Relaxed structures from a DFT study of an adatom of F on free-standing monolayer GaS

They can include metastable forms and reference structures, such as a clean host or a free molecule. Learned potentials proposed many of the starting structures, and made any amorphous part.

A slab (FGa72S72, net moment 1 μB), relaxed in HSE06:
145
Lattice="21.5908 0 0 -10.7954 18.6982 0 0 0 21" pbc="T T F"
S 0.069 2.061 8.126
S 17.924 2.062 8.127
S 3.61 2.074 8.215
S 7.202 2.076 8.199
S 10.791 2.076 8.199
S 14.383 2.075 8.216
S -1.8 5.22 8.183
S 1.809 5.199 8.202
S 5.403 5.195 8.2
S 8.996 5.195 8.202
S 12.59 5.195 8.201
S 16.183 5.199 8.202
S -3.6 8.306 8.203
S 0.002 8.306 8.203
S 3.603 8.313 8.201
S 7.199 8.313 8.202
S 10.794 8.313 8.202
S 14.39 8.313 8.202
S -5.397 11.422 8.201
S -1.799 11.42 8.202
S 1.798 11.422 8.201
S 5.399 11.429 8.201
S 8.996 11.432 8.203
S 12.593 11.429 8.201
S -7.193 14.537 8.206
S -3.596 14.537 8.201
S -0.002 14.537 8.201
S 3.594 14.537 8.207
S 7.194 14.549 8.203
S 10.798 14.549 8.203
S -8.97 17.642 8.161
S 5.371 17.643 8.162
S -5.39 17.656 8.204
S -1.799 17.655 8.201
S 1.792 17.656 8.205
S 8.997 17.681 8.252
Ga 19.792 3.046 9.05
Ga 7.201 -0.001 9.268
Ga 10.791 -0.001 9.268
Ga 1.808 3.122 9.266
Ga 5.41 3.117 9.269
Ga 8.996 3.116 9.267
Ga 12.582 3.117 9.269
Ga 16.184 3.122 9.267
Ga 0.011 6.231 9.268
Ga 3.61 6.238 9.267
Ga 7.199 6.236 9.268
Ga 10.793 6.236 9.268
Ga 14.383 6.238 9.268
Ga 17.981 6.231 9.269
Ga -1.799 9.345 9.267
Ga 1.802 9.348 9.267
Ga 16.191 9.348 9.268
Ga 5.402 9.354 9.268
Ga 8.996 9.355 9.268
Ga 12.591 9.354 9.268
Ga -7.196 12.461 9.268
Ga -3.598 12.461 9.268
Ga 0 12.461 9.268
Ga 3.597 12.461 9.268
Ga 7.196 12.473 9.268
Ga 10.796 12.473 9.268
Ga -8.99 15.589 9.265
Ga -5.393 15.577 9.268
Ga -1.799 15.578 9.268
Ga 1.795 15.577 9.268
Ga 5.392 15.59 9.266
Ga 8.996 15.583 9.271
Ga -10.745 18.695 9.272
Ga -7.199 18.682 9.265
Ga 3.601 18.682 9.266
Ga 7.147 18.695 9.272
F 19.791 1.59 10.504
Ga 7.201 -0.001 11.729
Ga 10.791 -0.001 11.729
Ga 1.809 3.122 11.731
Ga 5.41 3.117 11.728
Ga 8.996 3.116 11.729
Ga 12.582 3.117 11.728
Ga 16.184 3.122 11.732
Ga 0.011 6.229 11.726
Ga 3.609 6.238 11.728
Ga 7.199 6.236 11.729
Ga 10.793 6.236 11.729
Ga 14.383 6.238 11.729
Ga 17.981 6.229 11.727
Ga -1.799 9.344 11.728
Ga 1.801 9.347 11.729
Ga 16.191 9.347 11.729
Ga 5.401 9.354 11.729
Ga 8.996 9.355 11.729
Ga 12.591 9.354 11.729
Ga -7.195 12.46 11.729
Ga -3.598 12.461 11.729
Ga 0 12.461 11.729
Ga 3.597 12.46 11.729
Ga 7.196 12.473 11.73
Ga 10.796 12.472 11.729
Ga -8.99 15.589 11.732
Ga -5.393 15.577 11.729
Ga -1.799 15.577 11.729
Ga 1.795 15.577 11.729
Ga 5.391 15.589 11.733
Ga 8.996 15.582 11.727
Ga -10.745 18.695 11.728
Ga -7.199 18.682 11.732
Ga 3.601 18.682 11.733
Ga 7.146 18.695 11.728
Ga 19.792 3.039 11.95
S 8.996 17.68 12.748
S 3.61 2.075 12.781
S 7.202 2.076 12.798
S 10.791 2.076 12.798
S 14.382 2.075 12.782
S -1.799 5.216 12.809
S 1.809 5.199 12.794
S 5.402 5.195 12.796
S 8.996 5.195 12.794
S 12.59 5.195 12.796
S 16.184 5.199 12.795
S -3.599 8.305 12.793
S 0.001 8.305 12.793
S 3.602 8.313 12.795
S 7.199 8.313 12.795
S 10.794 8.313 12.795
S 14.39 8.313 12.795
S -5.396 11.422 12.796
S -1.799 11.42 12.794
S 1.798 11.422 12.796
S 5.399 11.429 12.796
S 8.996 11.432 12.794
S 12.594 11.429 12.796
S -7.192 14.536 12.791
S -3.596 14.537 12.796
S -0.002 14.537 12.796
S 3.594 14.536 12.791
S 7.194 14.549 12.795
S 10.799 14.548 12.795
S -8.969 17.641 12.837
S 5.371 17.642 12.838
S -5.39 17.656 12.793
S -1.799 17.655 12.796
S 1.791 17.655 12.793
S 0.071 2.061 12.874
S 17.922 2.06 12.873

A slab (FGa72S72, charge +1), relaxed in HSE06:
145
Lattice="21.5908 0 0 -10.7954 18.6982 0 0 0 21" pbc="T T F"
S 3.618 2.089 7.025
S 7.205 2.081 7.032
S 10.795 2.078 7.029
S 14.386 2.081 7.032
S 17.973 2.089 7.025
S 0 2.187 7.034
S -1.806 5.193 7.05
S 1.806 5.193 7.05
S 5.405 5.199 7.032
S 8.999 5.195 7.028
S 12.592 5.195 7.028
S 16.186 5.199 7.032
S -3.599 8.313 7.027
S 0 8.304 7.035
S 3.599 8.313 7.027
S 7.197 8.31 7.028
S 10.796 8.307 7.027
S 14.394 8.31 7.028
S -5.395 11.425 7.027
S -1.799 11.427 7.033
S 1.799 11.427 7.033
S 5.395 11.425 7.027
S 8.995 11.418 7.031
S 12.596 11.418 7.032
S -7.201 14.538 7.05
S -3.604 14.546 7.036
S 0 14.543 7.033
S 3.604 14.546 7.035
S 7.201 14.538 7.05
S 10.796 14.521 7.025
S -8.901 17.604 7.034
S 8.901 17.605 7.034
S -1.796 17.658 7.027
S 1.796 17.659 7.027
S -5.395 17.666 7.05
S 5.395 17.666 7.05
Ga 0 0 7.244
Ga 7.223 0.007 8.104
Ga 10.795 0.002 8.098
Ga 14.368 0.007 8.104
Ga 3.675 0.06 8.145
Ga 17.916 0.06 8.145
Ga 5.433 3.137 8.106
Ga 9.007 3.124 8.099
Ga 12.584 3.124 8.099
Ga 16.158 3.137 8.106
Ga 1.89 3.153 8.144
Ga 19.701 3.153 8.145
Ga 0 6.242 8.115
Ga 7.209 6.238 8.099
Ga 10.795 6.233 8.098
Ga 14.382 6.238 8.099
Ga 3.618 6.251 8.104
Ga 17.973 6.251 8.104
Ga 5.4 9.348 8.097
Ga 8.997 9.336 8.099
Ga 12.593 9.336 8.099
Ga 16.191 9.348 8.098
Ga -1.8 9.351 8.1
Ga 1.8 9.351 8.1
Ga 7.19 12.44 8.103
Ga 10.796 12.424 8.105
Ga 14.401 12.44 8.104
Ga -3.597 12.464 8.1
Ga 0 12.466 8.1
Ga 3.597 12.464 8.1
Ga 9.01 15.485 8.144
Ga 12.581 15.485 8.145
Ga -5.39 15.577 8.116
Ga -1.797 15.582 8.1
Ga 1.797 15.582 8.1
Ga 5.39 15.577 8.115
Ga 3.63 0.038 10.602
Ga 7.219 0.004 10.565
Ga 10.795 0.002 10.561
Ga 14.372 0.004 10.565
Ga 17.961 0.038 10.602
Ga 1.849 3.125 10.601
Ga 5.425 3.132 10.573
Ga 9.006 3.123 10.562
Ga 12.585 3.123 10.562
Ga 16.166 3.132 10.573
Ga 19.743 3.125 10.601
Ga 0 6.241 10.573
Ga 3.613 6.25 10.564
Ga 7.208 6.237 10.562
Ga 10.795 6.233 10.561
Ga 14.383 6.237 10.562
Ga 17.978 6.25 10.565
Ga -5.399 9.348 10.561
Ga 5.399 9.348 10.561
Ga 8.997 9.337 10.562
Ga 12.593 9.337 10.562
Ga -1.8 9.352 10.563
Ga 1.801 9.352 10.563
Ga 7.189 12.444 10.564
Ga 10.795 12.434 10.572
Ga 14.401 12.444 10.565
Ga -3.597 12.463 10.563
Ga 0 12.466 10.561
Ga 3.597 12.463 10.563
Ga 9.014 15.535 10.601
Ga 12.577 15.535 10.601
Ga -5.391 15.578 10.574
Ga -1.796 15.582 10.563
Ga 1.796 15.582 10.563
Ga 5.391 15.578 10.574
S 7.209 2.081 11.631
S 10.795 2.078 11.628
S 14.382 2.081 11.631
S -1.813 5.209 11.628
S 1.814 5.209 11.628
S 5.406 5.203 11.631
S 8.999 5.196 11.63
S 12.591 5.196 11.63
S 16.185 5.203 11.631
S -3.601 8.317 11.631
S 0 8.314 11.631
S 3.601 8.317 11.631
S 7.197 8.31 11.628
S 10.795 8.306 11.63
S 14.394 8.31 11.628
S -5.393 11.421 11.631
S -1.798 11.427 11.627
S 1.799 11.427 11.627
S 5.393 11.421 11.631
S 8.993 11.415 11.631
S 12.598 11.415 11.631
S -7.191 14.523 11.628
S -3.596 14.541 11.631
S 0 14.542 11.627
S 3.596 14.541 11.631
S 7.191 14.523 11.627
S -5.378 17.664 11.628
S -1.792 17.658 11.632
S 1.792 17.658 11.632
S 5.378 17.664 11.628
S 3.625 2.093 11.669
S 17.966 2.093 11.669
S 0 2.221 11.681
S 10.795 14.512 11.669
S -8.873 17.587 11.682
S 8.873 17.587 11.681
Ga 0 0 12.232
F -0.001 0.003 13.975

A slab (FGa72S72, net moment 1 μB), relaxed in HSE06:
145
Lattice="21.5908 0 0 -10.7954 18.6982 0 0 0 21" pbc="T T F"
S 0 2.106 7.039
S 3.597 2.076 7.05
S 7.196 2.08 7.036
S 10.795 2.078 7.032
S 14.394 2.08 7.035
S 17.994 2.077 7.049
S -1.802 5.192 7.05
S 5.399 5.192 7.035
S 8.997 5.194 7.031
S 12.594 5.195 7.031
S 16.192 5.193 7.034
S -3.599 8.312 7.029
S 0 8.308 7.033
S 3.599 8.311 7.029
S 7.197 8.31 7.032
S 10.795 8.31 7.031
S 14.394 8.31 7.032
S -5.397 11.427 7.03
S -1.8 11.427 7.033
S 1.8 11.427 7.033
S 5.397 11.426 7.029
S 8.998 11.426 7.035
S 12.593 11.427 7.035
S -3.6 14.544 7.034
S 0 14.544 7.033
S 3.6 14.544 7.034
S -8.971 17.645 7.039
S 8.971 17.645 7.039
S -1.799 17.659 7.03
S 1.798 17.659 7.03
S 1.802 5.192 7.05
S -7.2 14.542 7.051
S 7.2 14.542 7.05
S 10.796 14.545 7.05
S -5.398 17.663 7.051
S 5.398 17.663 7.05
Ga 0 0 8.065
Ga 3.602 0.002 8.119
Ga 7.205 0.003 8.103
Ga 10.795 -0.001 8.097
Ga 14.385 0.003 8.102
Ga 17.989 0.002 8.118
Ga 1.803 3.119 8.119
Ga 5.401 3.119 8.106
Ga 8.997 3.118 8.099
Ga 12.593 3.118 8.098
Ga 16.19 3.118 8.105
Ga 19.788 3.119 8.118
Ga 0 6.236 8.109
Ga 3.605 6.239 8.102
Ga 7.199 6.233 8.099
Ga 10.795 6.233 8.098
Ga 14.392 6.233 8.098
Ga 17.986 6.239 8.102
Ga -5.397 9.35 8.097
Ga -1.8 9.349 8.098
Ga 1.8 9.349 8.098
Ga 5.397 9.35 8.097
Ga 8.997 9.347 8.099
Ga 12.594 9.347 8.099
Ga -3.599 12.466 8.099
Ga 0 12.466 8.098
Ga 3.599 12.466 8.098
Ga 7.195 12.457 8.102
Ga 10.795 12.462 8.106
Ga 14.396 12.457 8.103
Ga -5.395 15.58 8.11
Ga -1.799 15.583 8.099
Ga 1.799 15.583 8.099
Ga 5.395 15.58 8.109
Ga 8.996 15.578 8.119
Ga 12.595 15.578 8.119
Ga 3.605 0.025 10.58
Ga 7.208 0.001 10.562
Ga 10.795 -0.001 10.559
Ga 14.383 0.001 10.561
Ga 17.986 0.025 10.579
Ga 1.824 3.109 10.579
Ga 5.41 3.124 10.568
Ga 8.999 3.119 10.56
Ga 12.592 3.119 10.56
Ga 16.181 3.124 10.568
Ga 19.767 3.109 10.579
Ga -3.605 6.242 10.561
Ga 0 6.234 10.568
Ga 3.605 6.242 10.561
Ga 7.2 6.234 10.56
Ga 10.795 6.233 10.559
Ga 14.391 6.234 10.56
Ga -5.397 9.35 10.559
Ga -1.799 9.349 10.56
Ga 1.799 9.35 10.56
Ga 5.397 9.35 10.559
Ga 8.997 9.346 10.56
Ga 12.594 9.345 10.56
Ga -7.192 12.456 10.562
Ga -3.598 12.466 10.561
Ga 0 12.466 10.559
Ga 3.598 12.466 10.561
Ga 7.192 12.456 10.562
Ga 10.795 12.451 10.568
Ga -5.397 15.581 10.569
Ga -1.799 15.582 10.561
Ga 1.799 15.582 10.561
Ga 5.397 15.581 10.568
Ga 9.015 15.564 10.579
Ga 12.576 15.564 10.58
S 7.204 2.079 11.63
S 10.796 2.077 11.625
S 14.387 2.079 11.629
S -1.811 5.204 11.623
S 1.811 5.204 11.623
S 5.402 5.2 11.63
S 8.998 5.195 11.626
S 12.593 5.195 11.626
S 16.188 5.2 11.629
S -3.6 8.316 11.628
S 0 8.313 11.628
S 3.6 8.316 11.628
S 7.196 8.311 11.624
S 10.795 8.308 11.626
S 14.395 8.311 11.624
S -5.394 11.423 11.628
S -1.798 11.427 11.624
S 1.798 11.427 11.624
S 5.394 11.423 11.628
S 8.994 11.42 11.63
S 12.597 11.42 11.63
S -7.194 14.528 11.624
S -3.596 14.542 11.629
S 0 14.542 11.624
S 3.596 14.542 11.628
S 7.194 14.528 11.623
S -5.383 17.665 11.624
S -1.794 17.658 11.629
S 1.794 17.658 11.628
S 5.383 17.665 11.623
S 3.614 2.087 11.654
S 17.977 2.087 11.654
S 0 2.241 11.741
S 10.795 14.525 11.655
S -8.855 17.578 11.742
S 8.854 17.578 11.742
Ga 0 0 12.215
F 0 -0.001 13.971

A slab (FGa72S72, net moment 1 μB), relaxed in HSE06:
145
Lattice="21.5908 0 0 -10.7954 18.6982 0 0 0 21" pbc="T T F"
S -0.007 2.103 7.04
S 7.189 2.075 7.038
S 10.788 2.074 7.035
S 14.387 2.075 7.037
S 5.392 5.189 7.038
S 8.99 5.19 7.033
S 12.587 5.19 7.033
S 16.185 5.189 7.037
S -3.605 8.308 7.033
S -0.007 8.305 7.038
S 3.591 8.308 7.033
S 7.19 8.306 7.035
S 10.789 8.306 7.033
S 14.387 8.306 7.035
S -5.403 11.422 7.033
S -1.806 11.423 7.037
S 1.792 11.423 7.037
S 5.39 11.422 7.033
S 8.991 11.422 7.037
S 12.586 11.422 7.037
S -3.607 14.54 7.038
S -0.007 14.539 7.037
S 3.593 14.54 7.037
S -8.978 17.641 7.04
S 8.966 17.642 7.043
S -1.805 17.655 7.033
S 1.791 17.655 7.033
S 3.59 2.073 7.051
S 17.987 2.073 7.05
S -1.809 5.189 7.053
S 1.795 5.189 7.053
S -7.206 14.537 7.053
S 7.193 14.538 7.052
S 10.789 14.54 7.05
S -5.404 17.658 7.053
S 5.391 17.659 7.052
Ga 3.595 -0.002 8.119
Ga 7.199 -0.001 8.105
Ga 14.379 -0.001 8.104
Ga 17.982 -0.001 8.12
Ga 1.796 3.115 8.12
Ga 5.395 3.115 8.108
Ga 8.991 3.114 8.101
Ga 12.586 3.114 8.101
Ga 16.183 3.115 8.107
Ga 19.781 3.115 8.12
Ga -0.007 6.232 8.112
Ga 3.598 6.235 8.105
Ga 7.192 6.229 8.101
Ga 10.789 6.229 8.1
Ga 14.385 6.229 8.101
Ga 17.979 6.235 8.105
Ga -1.806 9.345 8.103
Ga 1.793 9.345 8.103
Ga 5.39 9.345 8.1
Ga 8.99 9.343 8.101
Ga 12.587 9.343 8.101
Ga 16.187 9.345 8.101
Ga -3.606 12.461 8.103
Ga -0.007 12.461 8.103
Ga 3.592 12.461 8.102
Ga 7.188 12.453 8.104
Ga 10.789 12.457 8.107
Ga 14.389 12.453 8.105
Ga -5.401 15.576 8.112
Ga -1.806 15.578 8.103
Ga 1.792 15.578 8.102
Ga 5.388 15.576 8.111
Ga 8.99 15.573 8.12
Ga 12.588 15.573 8.12
Ga -0.007 18.693 8.1
Ga 10.791 18.696 8.069
Ga 3.598 0.022 10.579
Ga 17.978 0.022 10.58
Ga 1.818 3.105 10.58
Ga 5.403 3.119 10.571
Ga 8.992 3.114 10.563
Ga 12.585 3.115 10.562
Ga 16.174 3.119 10.57
Ga 19.76 3.105 10.58
Ga -0.007 6.23 10.571
Ga 3.598 6.238 10.564
Ga 7.193 6.23 10.563
Ga 10.788 6.229 10.562
Ga 14.384 6.23 10.563
Ga 17.979 6.238 10.565
Ga -1.806 9.345 10.565
Ga 1.792 9.345 10.565
Ga 5.39 9.346 10.562
Ga 8.99 9.341 10.562
Ga 12.587 9.341 10.563
Ga 16.187 9.346 10.563
Ga 10.788 12.447 10.57
Ga -3.605 12.461 10.565
Ga -0.007 12.461 10.564
Ga 3.591 12.461 10.565
Ga 7.185 12.451 10.564
Ga 14.392 12.452 10.564
Ga -5.404 15.577 10.571
Ga -1.806 15.578 10.565
Ga 1.792 15.578 10.565
Ga 5.389 15.577 10.57
Ga 9.008 15.558 10.58
Ga 12.569 15.56 10.58
Ga -3.595 18.695 10.565
Ga -0.007 18.693 10.562
Ga 3.58 18.695 10.564
S 7.197 2.075 11.632
S 10.789 2.073 11.627
S 14.38 2.075 11.632
S -1.818 5.2 11.626
S 1.804 5.199 11.626
S 5.396 5.195 11.632
S 8.991 5.191 11.629
S 12.586 5.191 11.628
S 16.181 5.195 11.632
S -3.607 8.311 11.632
S -0.007 8.309 11.633
S 3.593 8.311 11.632
S 7.19 8.306 11.627
S 10.788 8.304 11.628
S 14.387 8.306 11.627
S -5.401 11.419 11.632
S -1.806 11.423 11.629
S 1.792 11.423 11.629
S 5.387 11.419 11.631
S 8.987 11.416 11.632
S 12.59 11.416 11.632
S -7.201 14.524 11.626
S -3.603 14.538 11.633
S -0.007 14.538 11.629
S 3.589 14.538 11.632
S 7.187 14.524 11.625
S -5.391 17.661 11.626
S -1.801 17.655 11.632
S 1.787 17.654 11.631
S 5.376 17.66 11.625
S 3.607 2.082 11.656
S 17.97 2.083 11.656
S -0.007 2.237 11.74
S 10.789 14.521 11.656
S -8.862 17.574 11.74
S 8.847 17.573 11.74
Ga 10.788 18.694 12.211
F 10.789 18.695 13.967

A slab (FGa72S72, charge -1), relaxed in HSE06:
145
Lattice="21.5908 0 0 -10.7954 18.6982 0 0 0 21" pbc="T T F"
S 0 2.059 7.044
S -9.011 17.668 7.042
S 9.009 17.667 7.037
S 3.588 2.071 7.09
S 7.194 2.079 7.068
S 10.796 2.078 7.07
S 14.397 2.079 7.067
S 18.004 2.071 7.09
S -1.803 5.194 7.08
S 1.803 5.194 7.08
S 5.397 5.19 7.068
S 8.996 5.194 7.069
S 12.595 5.194 7.069
S 16.193 5.19 7.067
S -3.599 8.312 7.064
S 0 8.313 7.064
S 3.599 8.312 7.064
S 7.197 8.31 7.071
S 10.795 8.311 7.069
S 14.394 8.311 7.07
S -5.396 11.426 7.064
S -1.799 11.427 7.068
S 1.799 11.426 7.068
S 5.396 11.425 7.064
S 8.999 11.429 7.068
S 12.591 11.429 7.068
S -7.198 14.54 7.081
S -3.596 14.541 7.064
S 0 14.543 7.068
S 3.595 14.541 7.063
S 7.198 14.539 7.08
S 10.795 14.556 7.091
S -5.395 17.663 7.081
S -1.797 17.659 7.064
S 1.797 17.658 7.063
S 5.395 17.662 7.08
Ga 7.194 -0.001 8.131
Ga 14.397 -0.001 8.131
Ga -1.735 3.081 8.115
Ga 1.736 3.081 8.115
Ga 5.38 3.106 8.135
Ga 8.99 3.113 8.132
Ga 12.601 3.114 8.132
Ga 16.211 3.106 8.134
Ga -3.596 6.23 8.131
Ga 0 6.228 8.13
Ga 3.595 6.23 8.132
Ga 7.191 6.229 8.133
Ga 10.796 6.233 8.134
Ga 14.399 6.23 8.133
Ga -1.798 9.346 8.131
Ga 1.798 9.346 8.131
Ga -5.394 9.351 8.131
Ga 5.394 9.351 8.131
Ga 8.996 9.356 8.133
Ga 12.594 9.356 8.133
Ga -7.198 12.469 8.132
Ga -3.6 12.468 8.131
Ga 0 12.465 8.132
Ga 3.6 12.467 8.131
Ga 7.197 12.469 8.132
Ga 10.795 12.486 8.135
Ga -5.401 15.584 8.131
Ga -1.802 15.583 8.131
Ga 1.802 15.582 8.131
Ga 5.401 15.583 8.13
Ga -8.995 15.656 8.115
Ga 8.995 15.656 8.114
Ga -7.26 18.661 8.115
Ga 0 18.694 8.13
Ga 7.261 18.66 8.113
Ga 10.792 18.695 8.602
Ga 3.568 0.006 10.584
Ga 7.199 -0.001 10.588
Ga 14.392 -0.001 10.588
Ga 18.025 0.006 10.583
Ga 1.791 3.087 10.584
Ga 5.394 3.114 10.594
Ga 8.993 3.114 10.593
Ga 12.599 3.114 10.593
Ga 16.197 3.114 10.593
Ga 19.801 3.087 10.584
Ga -3.598 6.235 10.588
Ga 0 6.228 10.59
Ga 3.599 6.235 10.589
Ga 7.193 6.231 10.594
Ga 10.796 6.233 10.594
Ga 14.398 6.231 10.594
Ga -1.798 9.347 10.593
Ga 1.798 9.347 10.593
Ga -5.394 9.352 10.592
Ga 5.394 9.352 10.593
Ga 8.996 9.354 10.594
Ga 12.595 9.354 10.594
Ga -7.195 12.465 10.589
Ga -3.6 12.468 10.594
Ga 0 12.465 10.593
Ga 3.6 12.468 10.593
Ga 7.195 12.464 10.589
Ga 10.795 12.47 10.594
Ga -5.401 15.584 10.59
Ga -1.802 15.582 10.593
Ga 1.802 15.582 10.593
Ga 5.402 15.584 10.589
Ga 9.017 15.606 10.583
Ga 12.574 15.606 10.584
Ga 0 18.694 10.592
S -1.809 5.198 11.641
S 1.809 5.198 11.642
S -7.198 14.534 11.641
S 7.199 14.533 11.64
S -5.389 17.666 11.641
S 5.39 17.666 11.639
S 3.6 2.078 11.663
S 7.199 2.077 11.661
S 10.796 2.076 11.655
S 14.393 2.077 11.66
S 17.991 2.077 11.662
S 5.398 5.195 11.661
S 8.997 5.194 11.658
S 12.595 5.194 11.658
S 16.193 5.195 11.66
S -3.599 8.313 11.66
S 0 8.311 11.66
S 3.599 8.313 11.66
S 7.196 8.311 11.656
S 10.796 8.31 11.659
S 14.395 8.311 11.656
S -5.395 11.425 11.66
S -1.799 11.427 11.657
S 1.799 11.427 11.657
S 5.395 11.425 11.66
S 8.995 11.426 11.661
S 12.596 11.426 11.661
S -3.597 14.543 11.66
S 0 14.543 11.656
S 3.597 14.542 11.659
S 10.795 14.543 11.663
S -1.796 17.658 11.66
S 1.796 17.658 11.659
S 0 2.272 11.843
S -8.828 17.563 11.844
S 8.827 17.562 11.846
Ga 0 0 12.188
F 0 0.001 13.963

A slab (FGa72S72, charge +1), relaxed in rev-vdW-DF2:
145
Lattice="21.6599 0 0 -10.83 18.7581 0 0 0 21" pbc="T T F"
S 7.13 14.488 7.237
S 8.893 17.641 7.215
S 5.282 17.689 7.239
S 14.416 2.102 7.437
S 18.052 2.178 7.367
S 5.381 11.407 7.432
S 9.028 11.434 7.438
S 10.912 14.545 7.369
S 3.548 14.554 7.389
S 1.739 17.715 7.432
S 7.184 2.08 7.547
S 10.799 2.087 7.482
S -1.797 5.191 7.549
S 5.393 5.182 7.547
S 9.009 5.201 7.504
S 12.624 5.217 7.478
S 16.238 5.235 7.477
S -3.61 8.334 7.503
S -0.009 8.301 7.527
S 3.584 8.29 7.51
S 7.207 8.309 7.483
S 10.83 8.325 7.478
S 14.44 8.337 7.49
S 1.773 11.43 7.47
S 12.653 11.445 7.477
S -5.417 11.465 7.502
S -1.823 11.452 7.503
S -3.645 14.599 7.527
S -0.045 14.578 7.47
S -1.859 17.717 7.51
S 3.571 2.061 7.625
S 1.777 5.133 7.606
S -7.233 14.606 7.55
S -5.497 17.73 7.606
S -0.041 1.998 7.75
S -9.121 17.725 7.75
Ga 17.895 0.017 8.228
Ga 8.96 15.49 8.228
Ga 5.382 15.612 8.381
Ga 16.223 3.141 8.523
Ga 3.587 12.482 8.52
Ga 7.19 12.47 8.476
Ga 10.832 12.479 8.523
Ga 1.773 15.624 8.52
Ga 10.547 18.597 8.49
Ga 3.563 18.75 8.476
Ga 7.196 0.002 8.642
Ga 10.795 0.002 8.571
Ga 9.013 3.126 8.605
Ga 12.612 3.132 8.557
Ga 3.6 6.231 8.642
Ga 7.214 6.243 8.606
Ga 10.821 6.248 8.582
Ga 14.427 6.257 8.578
Ga 18.037 6.26 8.598
Ga 5.4 9.348 8.571
Ga -1.81 9.373 8.605
Ga 1.794 9.363 8.598
Ga 9.019 9.357 8.558
Ga 12.632 9.365 8.578
Ga 16.241 9.377 8.591
Ga -3.618 12.503 8.605
Ga -0.013 12.497 8.575
Ga 14.44 12.49 8.598
Ga -1.824 15.63 8.599
Ga 5.409 3.123 8.671
Ga 19.783 3.14 8.668
Ga -0.009 6.243 8.661
Ga -5.427 15.628 8.661
Ga 12.611 15.565 8.669
Ga 3.592 0.027 8.778
Ga 1.82 3.097 8.777
Ga 17.958 0.132 10.666
Ga 9.093 15.485 10.666
S 9.567 18.028 10.654
Ga 5.449 15.651 10.846
Ga 7.237 12.546 10.944
Ga 3.653 18.753 10.944
Ga 10.859 0.004 11.031
Ga 12.638 3.127 11.017
Ga 16.247 3.131 10.993
Ga 10.834 6.255 11.043
Ga 14.435 6.251 11.039
Ga 5.433 9.403 11.031
Ga 9.027 9.382 11.018
Ga 12.631 9.376 11.039
Ga 0.012 12.512 11.035
Ga 3.624 12.52 10.978
Ga 10.835 12.505 10.993
Ga 1.825 15.637 10.978
Ga 7.259 0.004 11.101
Ga 5.448 3.145 11.135
Ga 9.043 3.132 11.066
Ga 19.845 3.139 11.13
Ga -3.615 6.265 11.058
Ga 0.004 6.268 11.118
Ga 3.632 6.284 11.101
Ga 7.234 6.266 11.067
Ga -5.415 9.379 11.052
Ga -1.801 9.385 11.066
Ga 1.815 9.395 11.059
Ga -7.211 12.494 11.058
Ga -3.603 12.505 11.066
Ga -9.018 15.619 11.132
Ga -5.398 15.628 11.119
Ga -1.786 15.632 11.059
Ga 3.662 0.037 11.23
Ga 1.864 3.152 11.228
S 3.683 14.632 12.016
S 7.294 14.711 11.953
S 5.557 17.72 11.951
S 18.046 1.984 12.075
S 10.859 2.08 12.134
S 14.463 2.059 12.066
S 12.641 5.201 12.128
S 16.246 5.186 12.123
S 10.824 8.347 12.129
S 14.436 8.334 12.136
S 7.231 8.364 12.134
S -1.787 11.473 12.147
S 1.837 11.496 12.117
S 5.451 11.524 12.073
S 9.015 11.497 12.067
S 12.614 11.476 12.123
S 0.045 14.601 12.117
S 10.742 14.636 12.075
S 1.876 17.717 12.073
S 7.259 2.09 12.193
S -1.828 5.23 12.191
S 5.439 5.242 12.193
S 9.04 5.219 12.152
S 1.831 5.271 12.228
S -3.614 8.342 12.153
S 0.009 8.365 12.173
S 3.635 8.384 12.157
S -5.413 11.457 12.154
S -7.214 14.56 12.191
S -3.581 14.583 12.173
S -5.349 17.709 12.229
S -1.751 17.714 12.156
S 3.665 2.116 12.308
Ga 0.021 0.012 12.44
S 0.016 2.3 12.418
S -8.828 17.622 12.422
F 9.853 18.192 13.785
